Relaxed surfaces of Ta3Ru5B2 (P4/mbm)

Miller indices refer to the conventional cell with roughly a = 9.4 Å, c = 3.0 Å. A slab's termination, or an adsorbate's site, needn't be the most stable one. Unless it was free, the lattice is the bulk crystal's, which may come from another functional.

A (001) slab (12 B, 30 Ru and 18 Ta atoms), relaxed in RPBE with the first 30 atoms held:
60
Lattice="9.4934 0 0 0 9.4934 0 0 0 22.4538" pbc="T T F"
Ta 0 0 6.118
Ta 4.747 4.747 6.118
B 5.934 1.188 6.256
B 1.188 3.559 6.256
B 8.306 5.934 6.256
B 3.559 8.306 6.256
Ta 3.091 1.655 6.43
Ta 7.838 3.091 6.43
Ta 1.655 6.402 6.43
Ta 6.402 7.838 6.43
Ru 7.447 0.66 7.62
Ru 0.66 2.046 7.62
Ru 5.407 2.7 7.62
Ru 2.7 4.087 7.62
Ru 6.793 5.407 7.62
Ru 4.087 6.793 7.62
Ru 8.834 7.447 7.62
Ru 2.046 8.834 7.62
Ru 4.747 0 7.687
Ru 0 4.747 7.687
Ta 0 0 9.222
B 5.897 1.15 9.222
Ta 3.071 1.675 9.222
Ta 7.818 3.071 9.222
B 1.15 3.596 9.222
Ta 4.747 4.747 9.222
B 8.343 5.897 9.222
Ta 1.675 6.422 9.222
Ta 6.422 7.818 9.222
B 3.596 8.343 9.222
Ru 4.747 0 10.66
Ru 7.427 0.677 10.652
Ru 0.677 2.067 10.652
Ru 5.424 2.68 10.652
Ru 2.68 4.069 10.652
Ru 0 4.747 10.66
Ru 6.814 5.424 10.652
Ru 4.069 6.814 10.652
Ru 8.816 7.427 10.652
Ru 2.067 8.816 10.652
B 5.898 1.151 12.229
B 1.151 3.596 12.229
B 8.342 5.898 12.229
B 3.596 8.342 12.229
Ta 0 0 12.312
Ta 3.046 1.701 12.347
Ta 7.792 3.046 12.347
Ta 4.747 4.747 12.312
Ta 1.701 6.448 12.347
Ta 6.448 7.792 12.347
Ru 4.747 0 13.52
Ru 0 4.747 13.52
Ru 7.436 0.678 13.557
Ru 0.678 2.057 13.557
Ru 5.424 2.69 13.557
Ru 2.69 4.069 13.557
Ru 6.804 5.424 13.557
Ru 4.069 6.804 13.557
Ru 8.816 7.436 13.557
Ru 2.057 8.816 13.557

A (001) slab (12 B, 30 Ru and 18 Ta atoms), relaxed in RPBE with the first 30 atoms held:
60
Lattice="9.4934 0 0 0 9.4934 0 0 0 22.4538" pbc="T T F"
Ru 7.44 0.68 6.336
Ru 0.68 2.054 6.336
Ru 5.427 2.693 6.336
Ru 2.693 4.067 6.336
Ru 6.801 5.427 6.336
Ru 4.067 6.801 6.336
Ru 8.813 7.44 6.336
Ru 2.054 8.813 6.336
Ru 4.747 0 6.368
Ru 0 4.747 6.368
Ta 0 0 7.602
Ta 3.047 1.699 7.565
Ta 7.794 3.047 7.565
Ta 4.747 4.747 7.602
Ta 1.699 6.446 7.565
Ta 6.446 7.794 7.565
B 5.896 1.149 7.665
B 1.149 3.597 7.665
B 8.344 5.896 7.665
B 3.597 8.344 7.665
Ru 4.747 0 9.222
Ru 7.418 0.675 9.222
Ru 0.675 2.076 9.222
Ru 5.422 2.671 9.222
Ru 2.671 4.072 9.222
Ru 0 4.747 9.222
Ru 6.823 5.422 9.222
Ru 4.072 6.823 9.222
Ru 8.818 7.418 9.222
Ru 2.076 8.818 9.222
Ta 0 0 10.645
Ta 4.747 4.747 10.645
B 5.899 1.153 10.676
Ta 3.069 1.678 10.652
Ta 7.816 3.069 10.652
B 1.153 3.594 10.676
B 8.341 5.899 10.676
Ta 1.678 6.424 10.652
Ta 6.424 7.816 10.652
B 3.594 8.341 10.676
Ru 4.747 0 12.211
Ru 0 4.747 12.211
Ru 7.449 0.66 12.279
Ru 0.66 2.044 12.279
Ru 5.407 2.703 12.279
Ru 2.703 4.087 12.279
Ru 6.791 5.407 12.279
Ru 4.087 6.791 12.279
Ru 8.833 7.449 12.279
Ru 2.044 8.833 12.279
Ta 3.091 1.656 13.456
Ta 7.838 3.091 13.456
Ta 1.656 6.403 13.456
Ta 6.403 7.838 13.456
B 5.933 1.186 13.633
B 1.186 3.561 13.633
B 8.307 5.933 13.633
B 3.561 8.307 13.633
Ta 0 0 13.77
Ta 4.747 4.747 13.77

A (001) slab with CO added as an adsorbate (12 B, 1 C, 1 O, 30 Ru and 18 Ta atoms), relaxed in RPBE with the first 30 atoms held:
62
Lattice="9.4934 0 0 0 9.4934 0 0 0 22.4538" pbc="T T F"
Ru 7.44 0.68 6.336
Ru 0.68 2.054 6.336
Ru 5.427 2.693 6.336
Ru 2.693 4.067 6.336
Ru 6.801 5.427 6.336
Ru 4.067 6.801 6.336
Ru 8.813 7.44 6.336
Ru 2.054 8.813 6.336
Ru 4.747 0 6.368
Ru 0 4.747 6.368
Ta 0 0 7.602
Ta 3.047 1.699 7.565
Ta 7.794 3.047 7.565
Ta 4.747 4.747 7.602
Ta 1.699 6.446 7.565
Ta 6.446 7.794 7.565
B 5.896 1.149 7.665
B 1.149 3.597 7.665
B 8.344 5.896 7.665
B 3.597 8.344 7.665
Ru 4.747 0 9.222
Ru 7.418 0.675 9.222
Ru 0.675 2.076 9.222
Ru 5.422 2.671 9.222
Ru 2.671 4.072 9.222
Ru 0 4.747 9.222
Ru 6.823 5.422 9.222
Ru 4.072 6.823 9.222
Ru 8.818 7.418 9.222
Ru 2.076 8.818 9.222
Ta 1.686 6.426 10.639
Ta 9.457 0.004 10.672
B 5.897 1.132 10.734
Ta 3.062 1.673 10.656
Ta 7.819 3.082 10.689
B 1.126 3.574 10.678
Ta 4.756 4.779 10.698
B 8.343 5.904 10.724
Ta 6.436 7.826 10.677
B 3.643 8.313 10.665
Ru 2.049 8.811 12.036
Ru 4.699 0.005 12.231
Ru 2.68 4.076 12.164
Ru 7.429 0.666 12.305
Ru 0.681 2.037 12.294
Ru 5.396 2.707 12.32
Ru 0.05 4.763 12.284
Ru 6.813 5.419 12.317
Ru 4.067 6.808 12.341
Ru 8.883 7.45 12.353
Ta 7.835 3.063 13.419
Ta 6.414 7.856 13.419
B 5.875 1.115 13.625
Ta 3.123 1.686 13.627
B 8.332 5.902 13.628
B 1.203 3.473 13.723
Ta 1.764 6.503 13.657
Ta 4.51 4.758 13.88
Ta 0.535 9.373 13.889
B 2.751 8.754 14.027
C 2.564 3.812 14.386
O 2.78 5.09 15.075

A (001) slab with CO added as an adsorbate (12 B, 1 C, 1 O, 30 Ru and 18 Ta atoms), relaxed in RPBE with the first 30 atoms held:
62
Lattice="9.4934 0 0 0 9.4934 0 0 0 22.4538" pbc="T T F"
Ru 7.44 0.68 6.336
Ru 0.68 2.054 6.336
Ru 5.427 2.693 6.336
Ru 2.693 4.067 6.336
Ru 6.801 5.427 6.336
Ru 4.067 6.801 6.336
Ru 8.813 7.44 6.336
Ru 2.054 8.813 6.336
Ru 4.747 0 6.368
Ru 0 4.747 6.368
Ta 0 0 7.602
Ta 3.047 1.699 7.565
Ta 7.794 3.047 7.565
Ta 4.747 4.747 7.602
Ta 1.699 6.446 7.565
Ta 6.446 7.794 7.565
B 5.896 1.149 7.665
B 1.149 3.597 7.665
B 8.344 5.896 7.665
B 3.597 8.344 7.665
Ru 4.747 0 9.222
Ru 7.418 0.675 9.222
Ru 0.675 2.076 9.222
Ru 5.422 2.671 9.222
Ru 2.671 4.072 9.222
Ru 0 4.747 9.222
Ru 6.823 5.422 9.222
Ru 4.072 6.823 9.222
Ru 8.818 7.418 9.222
Ru 2.076 8.818 9.222
Ta 1.683 6.475 10.63
Ta 6.448 7.819 10.641
B 5.891 1.152 10.709
Ta 3.065 1.673 10.667
Ta 7.848 3.081 10.699
B 1.175 3.573 10.705
Ta 4.723 4.728 10.708
B 8.325 5.915 10.687
B 3.567 8.362 10.698
Ta 0.018 9.461 10.713
Ru 0.089 4.858 12.128
Ru 4.111 6.851 12.129
Ru 4.758 9.489 12.153
Ru 7.452 0.676 12.346
Ru 0.658 2.084 12.33
Ru 5.443 2.674 12.32
Ru 6.806 5.389 12.294
Ru 2.003 8.82 12.31
Ru 2.707 4.091 12.386
Ru 8.73 7.443 12.392
Ta 3.114 1.643 13.405
Ta 7.804 3.098 13.482
B 5.824 1.044 13.636
Ta 6.141 7.778 13.595
B 8.316 5.635 13.746
B 0.802 3.607 13.762
Ta 2.023 6.388 13.794
Ta 0.036 9.376 13.783
Ta 4.761 4.799 13.878
C 0.042 4.852 14.401
B 4.176 6.813 14.386
O 0.893 5.663 15.237

A (001) slab (12 B, 30 Ru and 18 Ta atoms), relaxed in RPBE with the first 30 atoms held:
60
Lattice="9.4934 0 0 0 9.4934 0 0 0 22.4538" pbc="T T F"
Ru 7.44 0.68 6.336
Ru 0.68 2.054 6.336
Ru 5.427 2.693 6.336
Ru 2.693 4.067 6.336
Ru 6.801 5.427 6.336
Ru 4.067 6.801 6.336
Ru 8.813 7.44 6.336
Ru 2.054 8.813 6.336
Ru 4.747 0 6.368
Ru 0 4.747 6.368
Ta 0 0 7.602
Ta 3.047 1.699 7.565
Ta 7.794 3.047 7.565
Ta 4.747 4.747 7.602
Ta 1.699 6.446 7.565
Ta 6.446 7.794 7.565
B 5.896 1.149 7.665
B 1.149 3.597 7.665
B 8.344 5.896 7.665
B 3.597 8.344 7.665
Ru 4.747 0 9.222
Ru 7.418 0.675 9.222
Ru 0.675 2.076 9.222
Ru 5.422 2.671 9.222
Ru 2.671 4.072 9.222
Ru 0 4.747 9.222
Ru 6.823 5.422 9.222
Ru 4.072 6.823 9.222
Ru 8.818 7.418 9.222
Ru 2.076 8.818 9.222
Ta 9.454 0.014 10.666
B 5.907 1.132 10.728
Ta 3.067 1.665 10.655
Ta 7.809 3.063 10.667
B 1.163 3.57 10.697
Ta 4.73 4.779 10.688
B 8.355 5.918 10.686
Ta 1.693 6.438 10.66
Ta 6.433 7.819 10.66
B 3.641 8.312 10.665
Ru 2.052 8.849 12.019
Ru 0.005 4.743 12.196
Ru 4.727 9.487 12.2
Ru 7.44 0.675 12.311
Ru 0.68 2.032 12.307
Ru 6.802 5.414 12.315
Ru 8.855 7.446 12.299
Ru 5.403 2.701 12.35
Ru 2.7 4.075 12.353
Ru 4.051 6.829 12.396
Ta 7.865 3.069 13.434
Ta 6.42 7.896 13.425
Ta 3.074 1.558 13.523
Ta 1.609 6.422 13.534
B 5.872 1.08 13.638
B 1.148 3.555 13.632
B 8.35 5.939 13.629
Ta 4.741 4.805 13.791
Ta 0.549 9.305 13.913
B 2.696 8.527 14.005
